Relaxed surfaces of RuSeTe (Pbca)

Miller indices refer to the conventional cell with roughly a = 6.2 Å, b = 6.3 Å, c = 12.4 Å. A slab's termination, or an adsorbate's site, needn't be the most stable one. Unless it was free, the lattice is the bulk crystal's, which may come from another functional.

A (001) slab (8 Ru, 8 Se and 8 Te atoms), relaxed in r2SCAN:
24
Lattice="6.2233 0 0 0 6.3084 0 0 0 25.2792" pbc="T T F"
Se 3.947 0.249 7.352
Se 5.389 3.403 7.352
Ru 6.108 1.182 8.037
Ru 3.227 4.336 8.037
Te 2.309 1.96 8.591
Te 0.803 5.114 8.591
Te 5.415 1.194 10.423
Te 3.92 4.349 10.423
Ru 3.081 2.061 11.166
Ru 0.03 5.215 11.166
Se 0.786 2.817 11.825
Se 2.325 5.971 11.825
Se 3.898 2.817 13.454
Se 5.437 5.971 13.454
Ru 6.193 2.061 14.113
Ru 3.142 5.215 14.113
Te 2.304 1.194 14.856
Te 0.808 4.349 14.856
Te 5.421 1.96 16.688
Te 3.914 5.114 16.688
Ru 2.997 1.182 17.242
Ru 0.115 4.336 17.242
Se 0.835 0.249 17.928
Se 2.277 3.403 17.928

A (010) slab (16 Ru, 16 Se and 16 Te atoms), relaxed in r2SCAN:
48
Lattice="6.2233 0 0 0 12.4725 0 0 0 26.3456" pbc="T T F"
Se 5.455 8.668 7.358
Se 2.344 10.041 7.358
Te 0.87 0.863 8.007
Te 3.982 5.373 8.007
Ru 3.257 7.893 8.153
Ru 0.145 10.816 8.153
Te 0.847 7.065 8.744
Te 3.958 11.644 8.744
Ru 3.113 1.638 9.034
Ru 0.002 4.598 9.034
Se 5.46 2.307 9.655
Se 2.348 3.929 9.655
Se 3.892 8.535 10.363
Se 0.78 10.174 10.363
Ru 6.202 7.86 11.111
Ru 3.09 10.849 11.111
Te 2.296 0.839 11.239
Te 5.407 5.398 11.239
Te 2.312 7.086 11.961
Te 5.423 11.623 11.961
Ru 6.204 1.649 12.07
Ru 3.092 4.588 12.07
Se 3.889 2.306 12.838
Se 0.777 3.93 12.838
Se 5.446 8.542 13.508
Se 2.335 10.166 13.508
Ru 3.131 7.885 14.276
Ru 0.02 10.824 14.276
Te 0.8 0.85 14.385
Te 3.912 5.387 14.385
Te 0.816 7.075 15.107
Te 3.928 11.634 15.107
Ru 3.133 1.624 15.234
Ru 0.021 4.613 15.234
Se 5.443 2.299 15.983
Se 2.331 3.938 15.983
Se 3.875 8.543 16.69
Se 0.764 10.166 16.69
Ru 6.222 7.875 17.311
Ru 3.11 10.834 17.311
Te 2.265 0.829 17.602
Te 5.377 5.408 17.602
Ru 6.078 1.656 18.193
Ru 2.966 4.58 18.193
Te 2.242 7.1 18.338
Te 5.353 11.609 18.338
Se 3.88 2.432 18.987
Se 0.768 3.805 18.987

A (100) slab (16 Ru, 16 Se and 16 Te atoms), relaxed in r2SCAN:
48
Lattice="6.3084 0 0 0 12.4725 0 0 0 25.3422" pbc="T T F"
Te 1.934 0.774 7.175
Te 1.22 7.011 7.175
Se 3.389 3.874 7.306
Se 6.074 10.11 7.306
Ru 1.134 4.59 8.116
Ru 2.02 10.827 8.116
Ru 4.192 1.724 8.151
Ru 5.271 7.96 8.151
Se 0.309 2.312 8.739
Te 5.051 5.411 8.746
Se 2.845 8.548 8.739
Te 4.412 11.647 8.746
Se 3.483 2.306 10.333
Te 1.923 5.402 10.338
Se 5.98 8.543 10.333
Te 1.231 11.638 10.338
Ru 1.108 1.65 11.077
Ru 4.241 4.587 11.139
Ru 2.046 7.886 11.077
Ru 5.222 10.823 11.139
Te 5.099 0.857 11.919
Se 0.315 3.93 11.894
Te 4.364 7.093 11.919
Se 2.84 10.166 11.894
Te 1.945 0.857 13.424
Se 3.469 3.93 13.448
Te 1.209 7.093 13.424
Se 5.994 10.166 13.448
Ru 1.086 4.587 14.203
Ru 2.068 10.823 14.203
Ru 4.263 1.65 14.265
Ru 5.2 7.886 14.265
Se 0.329 2.306 15.01
Te 5.077 5.402 15.004
Se 2.825 8.543 15.01
Te 4.385 11.638 15.004
Se 3.463 2.312 16.603
Te 1.897 5.411 16.597
Se 6 8.548 16.603
Te 1.258 11.647 16.597
Ru 1.037 1.724 17.191
Ru 4.288 4.59 17.226
Ru 2.117 7.96 17.191
Ru 5.175 10.827 17.226
Se 0.235 3.874 18.036
Se 2.92 10.11 18.036
Te 5.088 0.774 18.167
Te 4.375 7.011 18.167

A (111) slab (24 Ru, 24 Se and 24 Te atoms), relaxed in r2SCAN:
72
Lattice="8.8615 0 0 4.3706 13.236 0 0 0 27.9057" pbc="T T F"
Se 8.135 8.116 7.513
Se 2.438 5.938 7.999
Te 3.459 2.166 8.381
Ru 10.175 7.91 8.587
Ru 6.04 8.173 8.631
Te 6.425 10.844 8.602
Se 5.971 5.67 8.834
Te 7.534 2.252 9.171
Se 4.305 12.248 9.217
Te 9.78 10.517 9.539
Ru 3.752 4.714 9.579
Te 3.685 8.653 9.678
Ru 8.065 4.775 9.817
Ru 1.027 1.173 9.981
Ru 5.276 1.155 10.087
Te 1.477 3.678 10.411
Se 9.221 6.848 10.484
Se 3.159 0.064 10.825
Te 7.019 8.292 10.906
Ru 7.508 10.802 11.033
Ru 11.99 10.837 10.987
Te 4.812 3.231 11.415
Se 3.757 6.511 11.382
Se 10.855 12.982 11.806
Se 7.085 4.607 11.955
Te 8.753 1.124 12.301
Se 5.344 11.071 12.3
Ru 5.972 6.745 12.713
Ru 10.472 6.763 12.683
Te 10.92 9.338 12.84
Se 1.584 4.262 13.005
Se 8.688 10.698 13.338
Te 3.181 0.709 13.413
Ru 3.796 3.228 13.813
Ru 8.28 3.25 13.771
Te 5.367 8.961 13.95
Te 8.226 7.13 13.956
Ru 5.313 12.841 14.135
Ru 9.797 12.864 14.093
Te 6.042 2.147 14.492
Se 4.905 5.394 14.568
Se 12.009 11.83 14.901
Te 2.673 6.753 15.066
Ru 3.121 9.329 15.223
Ru 7.621 9.347 15.192
Te 9.331 1.731 15.605
Se 8.249 5.021 15.606
Se 6.508 11.484 15.951
Se 2.738 3.11 16.1
Se 9.836 9.581 16.523
Te 8.781 12.861 16.49
Ru 6.085 5.29 16.873
Ru 10.465 5.255 16.919
Te 6.574 7.8 16.999
Se 6.063 2.792 17.081
Se 4.372 9.243 17.421
Te 12.116 12.414 17.495
Ru 3.947 1.7 17.818
Ru 8.195 1.682 17.925
Ru 5.528 11.316 18.088
Te 9.908 7.438 18.227
Ru 9.841 11.377 18.327
Te 3.813 5.575 18.367
Te 1.688 0.603 18.734
Se 9.288 3.843 18.688
Se 7.622 10.421 19.072
Te 7.168 5.247 19.303
Ru 7.553 7.918 19.275
Ru 3.418 8.181 19.319
Te 5.764 0.69 19.525
Se 11.155 10.153 19.907
Se 5.458 7.976 20.392
